Relaxed structures from a DFT study of HCHO adsorbed on Al/Sc-terminated Al3Sc(111)

They can include metastable forms and reference structures, such as a clean host or a free molecule. Learned potentials proposed many of the starting structures, and made any amorphous part.

A slab (Al48CH2OSc16), relaxed in rev-vdW-DF2 with the first 32 atoms held:
68
Lattice="11.5808 0 0 -5.7904 10.0292 0 0 0 22.5" pbc="T T F"
Sc 0 0 6
Al 2.895 0 6
Sc 5.79 0 6
Al 8.686 0 6
Al -1.448 2.507 6
Al 1.448 2.507 6
Al 4.343 2.507 6
Al 7.238 2.507 6
Sc -2.895 5.015 6
Al 0 5.015 6
Sc 2.895 5.015 6
Al 5.79 5.015 6
Al -4.343 7.522 6
Al -1.448 7.522 6
Al 1.448 7.522 6
Al 4.343 7.522 6
Al 1.448 0.836 8.364
Al 4.343 0.836 8.364
Al 7.238 0.836 8.364
Al 10.133 0.836 8.364
Sc 0 3.343 8.364
Al 2.895 3.343 8.364
Sc 5.79 3.343 8.364
Al 8.686 3.343 8.364
Al -1.448 5.85 8.364
Al 1.448 5.85 8.364
Al 4.343 5.85 8.364
Al 7.238 5.85 8.364
Sc -2.895 8.358 8.364
Al 0 8.358 8.364
Sc 2.895 8.358 8.364
Al 5.79 8.358 8.364
Sc 8.685 1.672 10.732
Al 4.343 4.196 10.731
Al 7.228 4.19 10.736
Sc -0.005 6.68 10.719
Sc 5.783 6.677 10.729
Al -4.345 9.177 10.731
Al 4.324 9.173 10.747
Al -0.003 1.712 10.776
Sc 2.897 1.673 10.753
Al 5.788 1.75 10.845
Al -1.427 4.164 10.76
Al 1.419 4.164 10.766
Al -2.892 6.751 10.775
Al 2.881 6.753 10.771
Al -1.443 9.194 10.771
Al 1.437 9.195 10.761
Sc -2.878 5.04 13.03
Sc 2.878 5.05 13.037
Sc 5.786 10.015 13.048
Al -2.994 9.883 13.076
Al 2.961 9.913 13.094
Sc 5.784 0.092 13.175
Al 5.79 4.955 13.191
Al -1.422 2.547 13.264
Al 1.419 2.534 13.265
Al 4.213 2.622 13.273
Al 7.376 2.556 13.257
Al -0.008 5.013 13.269
Al -1.454 7.53 13.259
Al 1.458 7.547 13.263
Al 4.341 7.518 13.264
Al 7.23 7.506 13.271
O 4.913 1.457 14.544
C 6.308 1.688 14.891
H 6.671 0.821 15.48
H 6.386 2.563 15.556

A slab (Al48CH2OSc16), relaxed in rev-vdW-DF2 with the first 32 atoms held:
68
Lattice="11.5808 0 0 -5.7904 10.0292 0 0 0 22.5" pbc="T T F"
Sc 0 0 6
Al 2.895 0 6
Sc 5.79 0 6
Al 8.686 0 6
Al -1.448 2.507 6
Al 1.448 2.507 6
Al 4.343 2.507 6
Al 7.238 2.507 6
Sc -2.895 5.015 6
Al 0 5.015 6
Sc 2.895 5.015 6
Al 5.79 5.015 6
Al -4.343 7.522 6
Al -1.448 7.522 6
Al 1.448 7.522 6
Al 4.343 7.522 6
Al 1.448 0.836 8.364
Al 4.343 0.836 8.364
Al 7.238 0.836 8.364
Al 10.133 0.836 8.364
Sc 0 3.343 8.364
Al 2.895 3.343 8.364
Sc 5.79 3.343 8.364
Al 8.686 3.343 8.364
Al -1.448 5.85 8.364
Al 1.448 5.85 8.364
Al 4.343 5.85 8.364
Al 7.238 5.85 8.364
Sc -2.895 8.358 8.364
Al 0 8.358 8.364
Sc 2.895 8.358 8.364
Al 5.79 8.358 8.364
Sc 2.916 1.674 10.691
Al -1.438 4.196 10.724
Al 2.896 6.701 10.745
Sc 5.799 6.67 10.694
Al 1.441 9.184 10.728
Al 0.006 1.713 10.817
Al 5.798 1.699 10.761
Sc 8.703 1.666 10.795
Al 1.428 4.166 10.752
Al 4.385 4.154 10.751
Al 7.216 4.16 10.754
Al -2.907 6.744 10.757
Sc -0.003 6.692 10.755
Al -4.356 9.205 10.796
Al -1.501 9.178 10.758
Al 4.3 9.171 10.826
Sc 2.9 5.003 13.031
Sc -2.91 5.051 13.022
Sc -0.048 10.021 13.032
Al 4.342 7.39 13.126
Sc 11.466 0.056 13.221
Al 1.537 2.543 13.152
Al 4.364 2.522 13.242
Al 7.201 2.517 13.219
Al -1.379 2.659 13.224
Al -0.008 5.005 13.248
Al 5.788 4.974 13.248
Al 1.467 7.532 13.246
Al -4.342 7.554 13.226
Al -1.499 7.547 13.259
Al 2.742 9.932 13.28
Al -2.932 10.019 13.253
O 9.848 0.024 14.592
C 10.277 1.373 14.911
H 9.482 1.886 15.481
H -0.423 1.321 15.578

A slab (Al48CH2OSc16), relaxed in rev-vdW-DF2 with the first 32 atoms held:
68
Lattice="11.5808 0 0 -5.7904 10.0292 0 0 0 22.5" pbc="T T F"
Sc 0 0 6
Al 2.895 0 6
Sc 5.79 0 6
Al 8.686 0 6
Al -1.448 2.507 6
Al 1.448 2.507 6
Al 4.343 2.507 6
Al 7.238 2.507 6
Sc -2.895 5.015 6
Al 0 5.015 6
Sc 2.895 5.015 6
Al 5.79 5.015 6
Al -4.343 7.522 6
Al -1.448 7.522 6
Al 1.448 7.522 6
Al 4.343 7.522 6
Al 1.448 0.836 8.364
Al 4.343 0.836 8.364
Al 7.238 0.836 8.364
Al 10.133 0.836 8.364
Sc 0 3.343 8.364
Al 2.895 3.343 8.364
Sc 5.79 3.343 8.364
Al 8.686 3.343 8.364
Al -1.448 5.85 8.364
Al 1.448 5.85 8.364
Al 4.343 5.85 8.364
Al 7.238 5.85 8.364
Sc -2.895 8.358 8.364
Al 0 8.358 8.364
Sc 2.895 8.358 8.364
Al 5.79 8.358 8.364
Al -0.015 1.69 10.729
Sc 2.892 1.661 10.731
Al 5.8 1.685 10.728
Sc -0.003 6.7 10.709
Sc 5.789 6.702 10.71
Al -4.327 9.183 10.75
Sc 8.682 1.681 10.754
Al -1.426 4.171 10.766
Al 1.427 4.159 10.821
Al 4.349 4.163 10.816
Al 7.199 4.169 10.775
Al -2.898 6.739 10.768
Al 2.892 6.699 10.787
Al -1.472 9.18 10.753
Al 1.478 9.18 10.759
Al 4.3 9.176 10.765
Sc 5.79 0.011 13.035
Sc 11.571 0.008 13.03
Sc -2.901 5.027 13.049
Al 1.374 2.466 13.235
Al 4.41 2.486 13.236
Al -0.063 5.016 13.157
Sc 2.886 5.012 13.228
Al 5.824 5.013 13.166
Al 1.464 7.586 13.222
Al 4.329 7.572 13.237
Al -2.904 9.979 13.175
Al -1.415 2.537 13.284
Al 7.204 2.529 13.285
Al -1.463 7.547 13.261
Al -4.332 7.556 13.265
Al 2.886 10.014 13.271
O 2.884 3.062 14.283
C 2.85 4.169 15.282
H 1.939 4.05 15.882
H 3.752 4.089 15.903
